Relaxed surfaces of Rh2O3 (R-3c)

Miller indices refer to the conventional cell with roughly a = 5.1 Å, c = 13.9 Å. A slab's termination, or an adsorbate's site, needn't be the most stable one. Unless it was free, the lattice is the bulk crystal's, which may come from another functional.

A (0001) slab (18 O and 12 Rh atoms), relaxed in r2SCAN:
30
Lattice="5.1389 0 0 -2.5695 4.4504 0 0 0 27.7821" pbc="T T F"
Rh 0 0 7.59
O 1.835 0.084 8.114
O 4.149 1.547 8.114
O 1.725 2.819 8.114
Rh 0 2.967 9.105
Rh 2.569 1.483 9.365
O 0.798 1.62 10.428
O -1.565 2.949 10.428
O 0.767 4.331 10.428
Rh 0 0 11.359
Rh 0 2.967 11.813
O -0.765 1.334 12.738
O 1.797 3.121 12.738
O -1.032 4.446 12.738
Rh 2.569 1.483 13.67
Rh 0 0 14.112
O 3.334 0.149 15.044
O 1.032 1.488 15.044
O 3.342 2.813 15.044
Rh 0 2.967 15.97
Rh 2.569 1.483 16.423
O -0.767 1.602 17.354
O 1.565 2.985 17.354
O -0.798 4.313 17.354
Rh 0 0 18.417
Rh 0 2.967 18.677
O 0.734 1.4 19.669
O -1.725 3.115 19.669
O 0.99 4.387 19.669
Rh 2.569 1.483 20.192

A (01-12) slab (18 O and 12 Rh atoms), relaxed in r2SCAN:
30
Lattice="5.1389 0 0 0 5.4956 0 0 0 24.0787" pbc="T T F"
O 3.319 1.228 7.213
O 4.39 3.976 7.213
Rh 5.061 2.104 7.594
Rh 2.648 4.852 7.594
O 1.02 0.515 8.281
O 1.55 3.263 8.281
Rh 2.551 1.671 9.028
Rh 0.019 4.419 9.028
O 4.357 2.56 9.42
O 3.351 5.308 9.42
O 1.791 1.583 10.927
O 0.779 4.331 10.927
Rh 0.009 2.451 11.296
Rh 2.561 5.198 11.296
O 4.114 0.863 12.039
O 3.595 3.611 12.039
Rh 2.561 2.023 12.783
Rh 0.009 4.771 12.783
O 1.791 0.142 13.152
O 0.779 2.89 13.152
O 3.351 1.914 14.659
O 4.357 4.662 14.659
Rh 2.551 0.055 15.051
Rh 0.019 2.803 15.051
O 1.02 1.211 15.797
O 1.55 3.959 15.797
Rh 2.648 2.369 16.484
Rh 5.061 5.117 16.484
O 3.319 0.498 16.866
O 4.39 3.246 16.866

A (10-14) slab (24 O and 16 Rh atoms), relaxed in r2SCAN:
40
Lattice="5.1389 0 0 0 7.524 0 0 0 25.2849" pbc="T T F"
O 1.594 6.422 7.298
O 4.341 0.006 8.027
O 0.78 3.72 8.061
Rh 0.109 5.651 8.199
Rh 5.016 1.879 8.307
Rh 2.554 3.256 8.789
Rh 2.611 7.009 8.786
O 1.819 1.342 9.024
O 3.373 5.116 9.065
O 4.09 2.462 9.911
O 1.012 6.182 9.919
O 3.368 7.208 10.746
O 1.788 3.443 10.754
Rh 2.568 1.542 10.97
Rh 2.57 5.311 10.969
Rh 5.136 2.991 11.558
Rh 5.134 6.743 11.568
O 0.764 1.086 11.804
O 4.363 4.856 11.82
O 3.58 2.137 12.64
O 1.559 5.891 12.645
O 0.776 3.173 13.465
O 4.375 6.942 13.481
Rh 0.005 1.285 13.717
Rh 0.003 5.037 13.727
Rh 2.569 2.717 14.316
Rh 2.571 6.487 14.315
O 1.771 0.82 14.539
O 3.35 4.585 14.531
O 4.126 1.846 15.366
O 1.049 5.567 15.374
O 1.766 2.912 16.22
O 3.319 6.686 16.261
Rh 2.528 1.019 16.499
Rh 2.585 4.772 16.496
Rh 0.123 6.149 16.978
Rh 5.03 2.377 17.086
O 4.359 4.308 17.224
O 0.798 0.498 17.258
O 3.545 1.606 17.987

A (10-17) slab (36 O and 24 Rh atoms), relaxed in r2SCAN with the first 25 atoms held:
60
Lattice="5.1389 0 0 -2.5695 11.3681 0 0 0 25.7614" pbc="T T F"
O 0.77 1.021 10.805
Rh 0 8.983 10.792
O -0.77 7.11 10.985
Rh 2.569 10.516 10.998
O 3.598 2.24 11.348
Rh 0 5.332 11.697
O 1.799 8.737 11.71
O 0.77 3.459 11.891
Rh 2.569 6.864 11.903
O -1.029 9.956 12.253
Rh 0 1.68 12.603
O 3.34 5.086 12.616
Rh 2.569 3.213 12.809
O 1.799 11.175 12.796
O 1.029 6.305 13.158
O 1.799 1.435 13.521
Rh 2.569 9.397 13.508
O 3.34 7.524 13.701
Rh 0 10.929 13.714
O 4.11 2.654 14.064
Rh 2.569 5.746 14.414
O 0.77 9.151 14.426
O 1.799 3.872 14.607
Rh 0 7.278 14.62
O -1.541 10.37 14.969
O 1.794 10.159 7.454
Rh -0.043 0.543 7.594
O 1.816 0.511 8.062
Rh 2.673 8.512 8.145
Rh -0.052 10.032 8.287
O 3.378 6.666 8.36
O 4.165 1.871 8.638
Rh 2.462 4.967 9.041
O 0.741 8.253 8.954
O 1.734 3.112 9.174
Rh 0.021 6.393 9.152
O -1.548 9.554 9.541
Rh 2.574 1.341 9.758
O -0.756 4.63 9.86
Rh 0.019 2.785 10.098
O 0.788 10.788 10.113
O 1.538 5.939 10.444
Rh 2.543 2.1 15.311
O -0.791 5.474 15.318
O 3.387 0.247 15.51
Rh -0.022 3.567 15.643
O 1.564 6.734 15.856
O 0.822 1.809 16.218
Rh 0.041 9.863 16.244
O -0.793 8.002 16.399
Rh -2.44 11.333 16.494
O 3.528 3.041 16.767
Rh -0.014 6.242 17.109
O 1.772 9.612 17.11
O 0.726 4.38 17.333
Rh 2.455 7.778 17.349
O -0.97 10.795 17.557
Rh 2.57 4.322 17.835
O 3.361 6.051 17.978
O 0.983 7.227 18.413
